Relaxed surfaces of Ni5O6 (C2/m)

Miller indices refer to the conventional cell with roughly a = 5.1 Å, b = 8.7 Å, c = 5.1 Å, beta = 110.6°. A slab's termination, or an adsorbate's site, needn't be the most stable one. Unless it was free, the lattice is the bulk crystal's, which may come from another functional.

A (10-1) slab (25 Ni and 30 O atoms), relaxed in r2SCAN:
55
Lattice="5.7713 0 0 0 8.6309 0 0 0 22.5799" pbc="T T F"
O 2.947 0 6.921
O 5.591 2.68 7.104
Ni 4.321 4.315 7.061
O 5.591 5.95 7.104
O 5.645 0 7.174
Ni 4.28 1.371 7.184
Ni 1.447 1.48 7.165
O 3.016 2.705 7.18
O 3.016 5.926 7.18
Ni 1.447 7.151 7.165
Ni 4.28 7.26 7.184
O 4.442 4.315 9.051
Ni 0.012 0 9.196
O 1.315 1.594 9.159
Ni 2.892 2.864 9.186
Ni 5.767 2.927 9.167
Ni 5.767 5.704 9.167
Ni 2.892 5.767 9.186
O 1.315 7.037 9.159
O 4.464 1.578 9.267
O 1.32 4.315 9.314
O 4.464 7.053 9.267
O 0.123 0 11.181
O 2.773 2.724 11.214
O 2.773 5.907 11.214
Ni 1.457 1.392 11.29
Ni 4.343 1.467 11.29
Ni 1.457 4.315 11.29
Ni 1.457 7.239 11.29
Ni 4.343 7.164 11.29
O 2.792 0 11.399
O 0.142 2.724 11.365
O 0.142 5.907 11.365
O 4.223 1.578 13.313
O 1.595 4.315 13.266
O 4.223 7.053 13.313
Ni 2.903 0 13.384
O 1.6 1.594 13.421
Ni 0.022 2.864 13.394
Ni 2.919 2.927 13.413
Ni 2.919 5.704 13.413
Ni 0.022 5.767 13.394
O 1.6 7.037 13.421
O 4.244 4.315 13.529
O 3.041 0 15.406
Ni 4.406 1.371 15.396
Ni 1.468 1.48 15.415
O 5.67 2.705 15.4
O 5.67 5.926 15.4
Ni 1.468 7.151 15.415
Ni 4.406 7.26 15.396
O 3.095 2.68 15.476
Ni 4.365 4.315 15.519
O 3.095 5.95 15.476
O 5.74 0 15.659

A (131) slab (30 Ni and 36 O atoms), relaxed in r2SCAN:
66
Lattice="6.4504 0 0 2.674 7.9279 0 0 0 24.5707" pbc="T T F"
O 4.426 0.767 6.954
Ni 5.139 2.694 7.21
O 3.199 3.097 7.243
Ni 1.448 4.071 7.213
O 8.28 6.074 7.209
Ni 6.453 6.648 7.195
Ni 2.635 1.329 7.279
O 5.99 4.559 7.343
O 4.668 7.492 7.327
Ni 9.017 7.924 7.257
O 0.728 1.936 7.359
O 1.375 4.017 9.183
Ni 5.88 4.637 9.231
Ni 8.442 5.953 9.199
O 6.378 6.45 9.238
Ni 4.617 7.271 9.204
O 2.826 7.836 9.227
O 2.435 1.43 9.294
Ni 7.123 2.037 9.261
O 5.366 2.821 9.27
Ni 3.236 3.319 9.254
O 3.859 5.256 9.419
O 4.617 7.3 11.086
O 7.007 1.882 11.183
Ni 5.226 2.631 11.229
O 5.676 4.728 11.201
Ni 2.606 1.31 11.274
O 3.431 3.173 11.251
Ni 3.874 5.29 11.283
Ni 6.5 6.604 11.294
Ni 9.119 7.925 11.265
O 2.097 6.047 11.372
O 4.48 0.605 11.457
O 5.237 2.687 13.114
O 3.844 5.173 13.198
O 6.287 0.119 13.32
Ni 4.491 0.661 13.342
Ni 7.112 1.981 13.297
Ni 3.273 3.294 13.306
Ni 5.891 4.616 13.277
Ni 2.067 5.93 13.288
O 2.71 1.41 13.387
O 6.715 6.492 13.37
O 1.324 3.92 13.485
O 2.082 5.964 15.152
O 4.351 0.471 15.3
Ni 2.594 1.255 15.31
O 0.832 1.862 15.277
O 3.115 3.383 15.344
O 6.013 4.77 15.332
Ni 6.511 6.583 15.339
Ni 2.705 7.901 15.317
Ni 7.775 3.949 15.367
Ni 3.949 5.266 15.372
O 4.565 7.202 15.388
O 2.538 1.356 17.211
O 1.273 3.728 17.243
O 6.401 6.66 17.228
O 0.068 0.195 17.328
Ni 7.083 1.963 17.291
Ni 3.374 3.296 17.314
Ni 4.579 0.598 17.361
Ni 5.938 4.572 17.376
O 4.112 5.146 17.362
Ni 4.493 7.148 17.358
O 5.291 2.525 17.616
